Relaxed structures from a DFT study of atomic O adsorbed on Mo(110) precovered with 3.6 Br per nm²

They can include metastable forms and reference structures, such as a clean host or a free molecule. Learned potentials proposed many of the starting structures, and made any amorphous part.

A slab (Br4Mo64O), relaxed in rev-vdW-DF2 with the first 32 atoms held:
69
Lattice="10.9074 0 0 -3.6358 10.2836 0 0 0 22.5" pbc="T T F"
Mo 0 0 6
Mo 2.727 0 6
Mo 5.454 0 6
Mo 8.181 0 6
Mo -0.909 2.571 6
Mo 1.818 2.571 6
Mo 4.545 2.571 6
Mo 7.272 2.571 6
Mo -1.818 5.142 6
Mo 0.909 5.142 6
Mo 3.636 5.142 6
Mo 6.363 5.142 6
Mo -2.727 7.713 6
Mo 0 7.713 6
Mo 2.727 7.713 6
Mo 5.454 7.713 6
Mo 0.909 1.285 8.226
Mo 3.636 1.285 8.226
Mo 6.363 1.285 8.226
Mo 9.089 1.285 8.226
Mo 0 3.856 8.226
Mo 2.727 3.856 8.226
Mo 5.454 3.856 8.226
Mo 8.181 3.856 8.226
Mo -0.909 6.427 8.226
Mo 1.818 6.427 8.226
Mo 4.545 6.427 8.226
Mo 7.272 6.427 8.226
Mo -1.818 8.998 8.226
Mo 0.909 8.998 8.226
Mo 3.636 8.998 8.226
Mo 6.363 8.998 8.226
Mo -0.896 2.56 10.42
Mo 4.533 2.566 10.43
Mo -2.728 7.719 10.42
Mo 2.749 7.696 10.404
Mo 2.719 0.007 10.495
Mo 5.452 0.003 10.495
Mo 8.177 0.001 10.467
Mo 1.826 2.571 10.483
Mo 7.269 2.566 10.482
Mo 0.916 5.143 10.464
Mo 6.355 5.143 10.467
Mo 9.085 5.145 10.479
Mo 3.648 5.164 10.452
Mo 0.005 7.708 10.48
Mo 5.455 7.712 10.477
Mo 7.264 10.275 10.474
Mo 0.761 1.398 12.638
Mo 6.257 1.389 12.641
Mo 2.747 3.804 12.578
Mo 5.476 3.841 12.625
Mo 8.236 3.815 12.576
Mo -0.033 3.914 12.639
Mo 1.833 6.378 12.646
Mo 7.297 6.432 12.64
Mo -1.034 6.482 12.623
Mo 4.43 6.513 12.647
Mo 0.994 8.921 12.581
Mo 3.67 8.986 12.637
Mo 6.445 8.975 12.594
Mo 9.113 1.253 12.653
Mo -1.804 9.011 12.683
Mo 3.684 1.248 12.766
O -0.348 9.802 13.832
Br 7.582 0.414 14.721
Br 5.786 5.547 14.704
Br 0.287 5.64 14.741
Br 2.249 2.289 14.754

A slab (Br4Mo64O), relaxed in rev-vdW-DF2 with the first 32 atoms held:
69
Lattice="10.9074 0 0 -3.6358 10.2836 0 0 0 22.5" pbc="T T F"
Mo 0 0 6
Mo 2.727 0 6
Mo 5.454 0 6
Mo 8.181 0 6
Mo -0.909 2.571 6
Mo 1.818 2.571 6
Mo 4.545 2.571 6
Mo 7.272 2.571 6
Mo -1.818 5.142 6
Mo 0.909 5.142 6
Mo 3.636 5.142 6
Mo 6.363 5.142 6
Mo -2.727 7.713 6
Mo 0 7.713 6
Mo 2.727 7.713 6
Mo 5.454 7.713 6
Mo 0.909 1.285 8.226
Mo 3.636 1.285 8.226
Mo 6.363 1.285 8.226
Mo 9.089 1.285 8.226
Mo 0 3.856 8.226
Mo 2.727 3.856 8.226
Mo 5.454 3.856 8.226
Mo 8.181 3.856 8.226
Mo -0.909 6.427 8.226
Mo 1.818 6.427 8.226
Mo 4.545 6.427 8.226
Mo 7.272 6.427 8.226
Mo -1.818 8.998 8.226
Mo 0.909 8.998 8.226
Mo 3.636 8.998 8.226
Mo 6.363 8.998 8.226
Mo 10.895 0.006 10.412
Mo 9.985 2.547 10.442
Mo -1.791 5.136 10.435
Mo 3.639 5.14 10.409
Mo 1.831 10.269 10.412
Mo 2.724 0.004 10.475
Mo 1.811 2.577 10.472
Mo 4.548 2.572 10.482
Mo 7.269 2.57 10.469
Mo 0.906 5.139 10.482
Mo 6.366 5.141 10.476
Mo -2.718 7.713 10.488
Mo 0.012 7.708 10.494
Mo 2.739 7.72 10.483
Mo 5.45 7.709 10.468
Mo 4.54 10.273 10.48
Mo 3.736 1.215 12.588
Mo 6.384 1.235 12.645
Mo 9.192 1.25 12.586
Mo 0.892 1.33 12.644
Mo 8.212 3.837 12.629
Mo -0.072 3.889 12.615
Mo 5.392 3.947 12.623
Mo 1.928 6.28 12.588
Mo 7.354 6.38 12.575
Mo 6.384 8.958 12.64
Mo -1.919 9.058 12.599
Mo 2.755 3.813 12.653
Mo 4.586 6.41 12.655
Mo 0.893 9.003 12.686
Mo 3.532 9.071 12.652
Mo -0.949 6.461 12.77
O -0.547 8.193 13.836
Br 2.447 2.074 14.726
Br 6.708 2.952 14.7
Br 4.869 8.121 14.734
Br 0.491 5.418 14.757

A slab (Br4Mo64O), relaxed in rev-vdW-DF2 with the first 32 atoms held:
69
Lattice="10.9074 0 0 -3.6358 10.2836 0 0 0 22.5" pbc="T T F"
Mo 0 0 6
Mo 2.727 0 6
Mo 5.454 0 6
Mo 8.181 0 6
Mo -0.909 2.571 6
Mo 1.818 2.571 6
Mo 4.545 2.571 6
Mo 7.272 2.571 6
Mo -1.818 5.142 6
Mo 0.909 5.142 6
Mo 3.636 5.142 6
Mo 6.363 5.142 6
Mo -2.727 7.713 6
Mo 0 7.713 6
Mo 2.727 7.713 6
Mo 5.454 7.713 6
Mo 0.909 1.285 8.226
Mo 3.636 1.285 8.226
Mo 6.363 1.285 8.226
Mo 9.089 1.285 8.226
Mo 0 3.856 8.226
Mo 2.727 3.856 8.226
Mo 5.454 3.856 8.226
Mo 8.181 3.856 8.226
Mo -0.909 6.427 8.226
Mo 1.818 6.427 8.226
Mo 4.545 6.427 8.226
Mo 7.272 6.427 8.226
Mo -1.818 8.998 8.226
Mo 0.909 8.998 8.226
Mo 3.636 8.998 8.226
Mo 6.363 8.998 8.226
Mo 3.654 5.141 10.441
Mo 8.179 0.007 10.47
Mo -0.9 2.577 10.462
Mo 1.82 2.566 10.476
Mo 4.534 2.564 10.452
Mo 7.283 2.585 10.454
Mo 0.905 5.126 10.481
Mo 6.368 5.142 10.467
Mo 9.09 5.128 10.456
Mo -2.723 7.72 10.453
Mo -0.002 7.693 10.459
Mo 2.712 7.704 10.455
Mo 5.456 7.722 10.474
Mo -0.902 10.271 10.481
Mo 1.832 10.27 10.471
Mo 7.257 10.282 10.454
Mo 0.972 1.281 12.627
Mo 3.62 1.299 12.615
Mo 6.334 1.264 12.591
Mo 9.01 1.291 12.623
Mo 8.27 3.798 12.647
Mo 5.419 3.891 12.612
Mo 1.911 6.386 12.577
Mo 4.506 6.445 12.605
Mo 7.22 6.437 12.608
Mo 6.45 8.933 12.649
Mo 3.652 8.962 12.645
Mo -1.879 9.069 12.625
Mo 2.794 3.818 12.655
Mo -0.074 3.946 12.651
Mo -0.856 6.459 12.651
Mo 0.968 8.944 12.696
O -0.57 8.087 13.832
Br 1.238 3.008 14.731
Br 6.922 4.72 14.717
Br 5.147 9.87 14.732
Br 4.893 0.496 14.765

A slab (Br4Mo64O), relaxed in rev-vdW-DF2 with the first 32 atoms held:
69
Lattice="10.9074 0 0 -3.6358 10.2836 0 0 0 22.5" pbc="T T F"
Mo 0 0 6
Mo 2.727 0 6
Mo 5.454 0 6
Mo 8.181 0 6
Mo -0.909 2.571 6
Mo 1.818 2.571 6
Mo 4.545 2.571 6
Mo 7.272 2.571 6
Mo -1.818 5.142 6
Mo 0.909 5.142 6
Mo 3.636 5.142 6
Mo 6.363 5.142 6
Mo -2.727 7.713 6
Mo 0 7.713 6
Mo 2.727 7.713 6
Mo 5.454 7.713 6
Mo 0.909 1.285 8.226
Mo 3.636 1.285 8.226
Mo 6.363 1.285 8.226
Mo 9.089 1.285 8.226
Mo 0 3.856 8.226
Mo 2.727 3.856 8.226
Mo 5.454 3.856 8.226
Mo 8.181 3.856 8.226
Mo -0.909 6.427 8.226
Mo 1.818 6.427 8.226
Mo 4.545 6.427 8.226
Mo 7.272 6.427 8.226
Mo -1.818 8.998 8.226
Mo 0.909 8.998 8.226
Mo 3.636 8.998 8.226
Mo 6.363 8.998 8.226
Mo 4.55 2.553 10.446
Mo 7.276 2.582 10.436
Mo -2.723 7.726 10.438
Mo 2.715 0.004 10.482
Mo 5.452 0.003 10.466
Mo -0.893 2.549 10.461
Mo 1.823 2.572 10.468
Mo -1.814 5.138 10.472
Mo 0.92 5.136 10.478
Mo 6.364 5.141 10.465
Mo 3.654 5.163 10.46
Mo -0.009 7.708 10.456
Mo 2.731 7.712 10.46
Mo 5.461 7.695 10.458
Mo 4.54 10.279 10.484
Mo 7.258 10.279 10.469
Mo 3.647 1.258 12.641
Mo 6.331 1.329 12.64
Mo 9.049 1.358 12.614
Mo 2.787 3.804 12.565
Mo 5.53 3.828 12.617
Mo 8.242 3.812 12.59
Mo 7.295 6.416 12.634
Mo -1.001 6.49 12.63
Mo 4.446 6.467 12.644
Mo 3.685 8.921 12.614
Mo -1.75 8.954 12.611
Mo 0.887 9.03 12.618
Mo 6.407 8.981 12.613
Mo 0.903 1.333 12.695
Mo -0.021 3.905 12.682
Mo 1.817 6.365 12.669
O 0.369 5.532 13.84
Br 10.229 0.323 14.724
Br 5.783 5.521 14.718
Br 2.403 9.887 14.716
Br 2.499 2.286 14.77
